Relaxed structures from a DFT study of the etch step PF3(g) → F (on 1 Si) + PF2 (on 1 N), with the surface's N-Si and N-Si parted (PF3 breaking its P-F bond) on bare β-Si3N4(10-10)

They can include metastable forms, forms that only their symmetry keeps from distorting, and reference structures, such as a clean host or a free molecule. Many lattices were held, and may come from another functional. Learned potentials proposed many of the starting structures, and made any amorphous part.

A slab (3 F, 12 H, 48 N, 1 P and 36 Si atoms), relaxed in r2SCAN+rVV10 with the first 48 atoms held:
100
Lattice="11.5584 0 0 -1.5723 11.451 0 0 0 25" pbc="T T F"
H 10.957 0.417 6
H 8.768 2.325 6
H 6.58 4.234 6
H 4.391 6.142 6
H 2.203 8.051 6
H 0.014 9.96 6
H 4.838 0.961 7.159
H 2.649 2.869 7.159
H 0.461 4.778 7.159
H 9.831 6.686 7.159
H 7.642 8.595 7.159
H 5.454 10.504 7.159
Si 10.872 0.317 7.477
Si 8.683 2.225 7.477
Si 6.495 4.134 7.477
Si 4.306 6.042 7.477
Si 2.118 7.951 7.477
Si -0.071 9.859 7.477
N 5.232 0.477 7.955
N 9.247 0.663 7.975
N 3.044 2.386 7.955
N 7.058 2.571 7.975
N 0.855 4.294 7.955
N 4.87 4.48 7.975
N 10.225 6.203 7.955
N 2.681 6.388 7.975
N 8.037 8.111 7.955
N 0.493 8.297 7.975
N 5.848 10.02 7.955
N 9.863 10.205 7.975
N 0.355 1.511 8.179
N 9.725 3.42 8.179
N 7.536 5.328 8.179
N 5.348 7.237 8.179
N 3.159 9.145 8.179
N 0.971 11.054 8.179
Si 1.998 1.187 8.629
Si -0.191 3.095 8.629
Si 9.18 5.003 8.629
Si 6.991 6.912 8.629
Si 4.803 8.82 8.629
Si 2.614 10.729 8.629
Si 6.138 1.516 8.997
Si 3.95 3.425 8.997
Si 1.761 5.333 8.997
Si -0.427 7.242 8.997
Si 8.943 9.15 8.997
Si 6.754 11.059 8.997
N 7.245 0.569 9.935
N 5.077 2.529 9.906
N 2.898 4.435 9.927
N 0.686 6.325 9.923
N 10.068 8.232 9.916
N 7.889 10.167 9.923
N 2.77 10.876 10.345
N 2.065 1.213 10.405
N -0.055 3.202 10.359
N 7.097 7.034 10.363
N 4.899 8.921 10.381
N 9.117 4.911 10.472
Si 6.192 8.186 11.348
Si 3.92 10.035 11.291
Si 3.399 0.503 11.375
Si 1.199 2.452 11.351
Si 10.626 4.326 11.393
Si 8.338 6.328 11.398
Si 7.391 0.769 11.639
Si 5.18 2.605 11.649
Si 2.944 4.491 11.688
Si 0.759 6.453 11.693
Si 10.197 8.324 11.681
Si 7.971 10.206 11.68
Si 8.061 3.706 11.798
N 6.948 2.444 11.867
N 2.49 6.174 12.042
N 0.334 8.106 12.049
N 9.7 10.006 11.997
N 9.048 0.432 12.069
N 4.672 4.251 12.052
Si -0.748 11.216 12.072
Si 3.55 7.406 12.197
N 0.181 1.293 12.319
Si 10.126 1.643 12.293
N 9.584 3.194 12.332
N 7.352 5.147 12.335
Si 5.739 5.464 12.261
N 5.171 7.025 12.318
N 0.838 10.827 12.34
N 4.309 1.435 12.358
N 2.035 3.356 12.391
N -0.168 5.32 12.388
N 9.204 7.25 12.378
N 2.992 8.962 12.351
N 6.961 9.157 12.381
N 4.796 11.061 12.361
Si 1.325 9.245 12.798
P 4.27 11.166 13.994
F 6.639 1.059 14.349
F 1.265 9.105 14.372
F 5.32 10.194 14.682

A slab (3 F, 12 H, 48 N, 1 P and 36 Si atoms), relaxed in r2SCAN+rVV10 with the first 48 atoms held:
100
Lattice="11.5584 0 0 -1.5723 11.451 0 0 0 25" pbc="T T F"
H 10.957 0.417 6
H 8.768 2.325 6
H 6.58 4.234 6
H 4.391 6.142 6
H 2.203 8.051 6
H 0.014 9.96 6
H 4.838 0.961 7.159
H 2.649 2.869 7.159
H 0.461 4.778 7.159
H 9.831 6.686 7.159
H 7.642 8.595 7.159
H 5.454 10.504 7.159
Si 10.872 0.317 7.477
Si 8.683 2.225 7.477
Si 6.495 4.134 7.477
Si 4.306 6.042 7.477
Si 2.118 7.951 7.477
Si -0.071 9.859 7.477
N 5.232 0.477 7.955
N 9.247 0.663 7.975
N 3.044 2.386 7.955
N 7.058 2.571 7.975
N 0.855 4.294 7.955
N 4.87 4.48 7.975
N 10.225 6.203 7.955
N 2.681 6.388 7.975
N 8.037 8.111 7.955
N 0.493 8.297 7.975
N 5.848 10.02 7.955
N 9.863 10.205 7.975
N 0.355 1.511 8.179
N 9.725 3.42 8.179
N 7.536 5.328 8.179
N 5.348 7.237 8.179
N 3.159 9.145 8.179
N 0.971 11.054 8.179
Si 1.998 1.187 8.629
Si -0.191 3.095 8.629
Si 9.18 5.003 8.629
Si 6.991 6.912 8.629
Si 4.803 8.82 8.629
Si 2.614 10.729 8.629
Si 6.138 1.516 8.997
Si 3.95 3.425 8.997
Si 1.761 5.333 8.997
Si -0.427 7.242 8.997
Si 8.943 9.15 8.997
Si 6.754 11.059 8.997
N 7.279 0.609 9.902
N 5.069 2.523 9.904
N 2.897 4.422 9.902
N 0.687 6.333 9.903
N 10.077 8.237 9.9
N 7.871 10.151 9.904
N 2.787 10.9 10.348
N -0.037 3.244 10.361
N 7.144 7.062 10.361
N 1.967 1.127 10.472
N 9.156 4.954 10.472
N 4.77 8.763 10.473
Si 3.47 0.539 11.399
Si 1.202 2.537 11.402
Si 10.653 4.382 11.4
Si 8.384 6.359 11.401
Si 6.271 8.196 11.401
Si 3.984 10.17 11.401
Si 7.383 0.751 11.646
Si 5.213 2.641 11.649
Si 3.007 4.578 11.647
Si 0.84 6.476 11.645
Si 10.204 8.392 11.643
Si 8.027 10.278 11.649
Si 8.083 3.729 11.826
Si 3.705 7.562 11.803
Si -0.655 11.364 11.8
N 6.975 2.472 11.868
N 2.6 6.296 11.862
N 9.787 10.11 11.86
N 9.102 0.49 12.006
N 4.724 4.307 12.006
N 0.353 8.13 12.016
Si 10.165 1.694 12.284
Si 5.784 5.514 12.287
N 0.222 1.363 12.353
N 4.266 1.546 12.377
N 9.621 3.252 12.356
N 2.07 3.476 12.38
N 7.402 5.187 12.358
N -0.1 5.374 12.38
N 5.238 7.069 12.351
N 9.257 7.297 12.377
N 3.018 9.004 12.356
N 7.079 9.186 12.382
N 0.868 10.879 12.351
N 4.874 11.099 12.374
Si 1.385 9.301 12.561
P 1.157 9.124 14.901
F -0.252 9.454 15.4
F 1.406 7.738 15.503
F 2.029 10.022 15.779

A slab (3 F, 12 H, 48 N, 1 P and 36 Si atoms), relaxed in r2SCAN+rVV10 with the first 48 atoms held:
100
Lattice="11.5584 0 0 -1.5723 11.451 0 0 0 25" pbc="T T F"
H 10.957 0.417 6
H 8.768 2.325 6
H 6.58 4.234 6
H 4.391 6.142 6
H 2.203 8.051 6
H 0.014 9.96 6
H 4.838 0.961 7.159
H 2.649 2.869 7.159
H 0.461 4.778 7.159
H 9.831 6.686 7.159
H 7.642 8.595 7.159
H 5.454 10.504 7.159
Si 10.872 0.317 7.477
Si 8.683 2.225 7.477
Si 6.495 4.134 7.477
Si 4.306 6.042 7.477
Si 2.118 7.951 7.477
Si -0.071 9.859 7.477
N 5.232 0.477 7.955
N 9.247 0.663 7.975
N 3.044 2.386 7.955
N 7.058 2.571 7.975
N 0.855 4.294 7.955
N 4.87 4.48 7.975
N 10.225 6.203 7.955
N 2.681 6.388 7.975
N 8.037 8.111 7.955
N 0.493 8.297 7.975
N 5.848 10.02 7.955
N 9.863 10.205 7.975
N 0.355 1.511 8.179
N 9.725 3.42 8.179
N 7.536 5.328 8.179
N 5.348 7.237 8.179
N 3.159 9.145 8.179
N 0.971 11.054 8.179
Si 1.998 1.187 8.629
Si -0.191 3.095 8.629
Si 9.18 5.003 8.629
Si 6.991 6.912 8.629
Si 4.803 8.82 8.629
Si 2.614 10.729 8.629
Si 6.138 1.516 8.997
Si 3.95 3.425 8.997
Si 1.761 5.333 8.997
Si -0.427 7.242 8.997
Si 8.943 9.15 8.997
Si 6.754 11.059 8.997
N 7.28 0.61 9.901
N 5.07 2.523 9.903
N 2.897 4.422 9.902
N 0.686 6.332 9.902
N 10.077 8.236 9.9
N 7.871 10.151 9.904
N 2.787 10.899 10.348
N -0.036 3.245 10.361
N 7.144 7.062 10.361
N 1.969 1.128 10.472
N 9.157 4.956 10.472
N 4.77 8.764 10.473
Si 3.471 0.54 11.399
Si 1.203 2.537 11.401
Si 10.655 4.383 11.4
Si 8.385 6.361 11.401
Si 6.272 8.197 11.401
Si 3.985 10.171 11.401
Si 7.384 0.753 11.645
Si 5.214 2.642 11.649
Si 3.007 4.579 11.647
Si 0.841 6.477 11.645
Si 10.205 8.393 11.643
Si 8.028 10.278 11.649
Si 8.084 3.731 11.824
Si 3.706 7.564 11.805
Si -0.654 11.365 11.802
N 6.976 2.473 11.867
N 2.601 6.298 11.862
N 9.788 10.11 11.862
N 9.103 0.491 12.005
N 4.725 4.309 12.006
N 0.354 8.132 12.013
Si 10.166 1.695 12.284
Si 5.785 5.515 12.287
N 0.223 1.365 12.352
N 4.268 1.547 12.377
N 9.622 3.253 12.355
N 2.072 3.477 12.379
N 7.402 5.188 12.358
N -0.097 5.375 12.38
N 5.239 7.07 12.352
N 9.257 7.298 12.377
N 3.02 9.006 12.358
N 7.079 9.188 12.382
N 0.869 10.88 12.353
N 4.875 11.102 12.373
Si 1.385 9.302 12.56
P 1.218 9.088 14.907
F 1.751 7.771 15.48
F -0.204 9.146 15.473
F 1.947 10.129 15.758

A slab (3 F, 12 H, 48 N, 1 P and 36 Si atoms), relaxed in r2SCAN+rVV10 with the first 48 atoms held:
100
Lattice="11.5584 0 0 -1.5723 11.451 0 0 0 25" pbc="T T F"
H 10.957 0.417 6
H 8.768 2.325 6
H 6.58 4.234 6
H 4.391 6.142 6
H 2.203 8.051 6
H 0.014 9.96 6
H 4.838 0.961 7.159
H 2.649 2.869 7.159
H 0.461 4.778 7.159
H 9.831 6.686 7.159
H 7.642 8.595 7.159
H 5.454 10.504 7.159
Si 10.872 0.317 7.477
Si 8.683 2.225 7.477
Si 6.495 4.134 7.477
Si 4.306 6.042 7.477
Si 2.118 7.951 7.477
Si -0.071 9.859 7.477
N 5.232 0.477 7.955
N 9.247 0.663 7.975
N 3.044 2.386 7.955
N 7.058 2.571 7.975
N 0.855 4.294 7.955
N 4.87 4.48 7.975
N 10.225 6.203 7.955
N 2.681 6.388 7.975
N 8.037 8.111 7.955
N 0.493 8.297 7.975
N 5.848 10.02 7.955
N 9.863 10.205 7.975
N 0.355 1.511 8.179
N 9.725 3.42 8.179
N 7.536 5.328 8.179
N 5.348 7.237 8.179
N 3.159 9.145 8.179
N 0.971 11.054 8.179
Si 1.998 1.187 8.629
Si -0.191 3.095 8.629
Si 9.18 5.003 8.629
Si 6.991 6.912 8.629
Si 4.803 8.82 8.629
Si 2.614 10.729 8.629
Si 6.138 1.516 8.997
Si 3.95 3.425 8.997
Si 1.761 5.333 8.997
Si -0.427 7.242 8.997
Si 8.943 9.15 8.997
Si 6.754 11.059 8.997
N 7.27 0.598 9.913
N 5.074 2.527 9.903
N 2.897 4.423 9.902
N 0.689 6.337 9.908
N 10.081 8.239 9.906
N 7.869 10.149 9.907
N 2.793 10.912 10.338
N -0.039 3.24 10.36
N 7.14 7.058 10.36
N 1.971 1.132 10.467
N 9.152 4.95 10.47
N 4.778 8.766 10.461
Si 3.457 0.531 11.395
Si 1.2 2.529 11.397
Si 10.65 4.377 11.398
Si 8.381 6.352 11.397
Si 6.271 8.193 11.397
Si 3.98 10.168 11.37
Si 5.206 2.638 11.647
Si 2.999 4.575 11.647
Si 7.374 0.742 11.66
Si 0.83 6.481 11.659
Si 10.207 8.386 11.659
Si 8.024 10.271 11.654
Si 8.076 3.721 11.827
Si 3.7 7.558 11.782
Si -0.659 11.349 11.818
N 6.967 2.462 11.881
N 2.596 6.295 11.863
N 9.778 10.102 11.872
N 9.091 0.482 12.021
N 4.717 4.304 12.009
N 0.346 8.126 12.062
N 0.216 1.356 12.347
Si 10.16 1.687 12.285
Si 5.777 5.512 12.279
N 5.23 7.069 12.345
N 3.013 9.01 12.313
N 0.867 10.864 12.339
N 4.263 1.537 12.368
N 9.616 3.244 12.351
N 2.067 3.469 12.377
N 7.394 5.18 12.352
N -0.107 5.367 12.379
N 9.239 7.297 12.375
N 7.059 9.192 12.385
N 4.855 11.082 12.387
Si 1.375 9.292 12.616
F 1.558 9.224 14.378
F 2.938 11.239 14.781
P 3.305 9.763 14.962
F 2.821 9.589 16.433
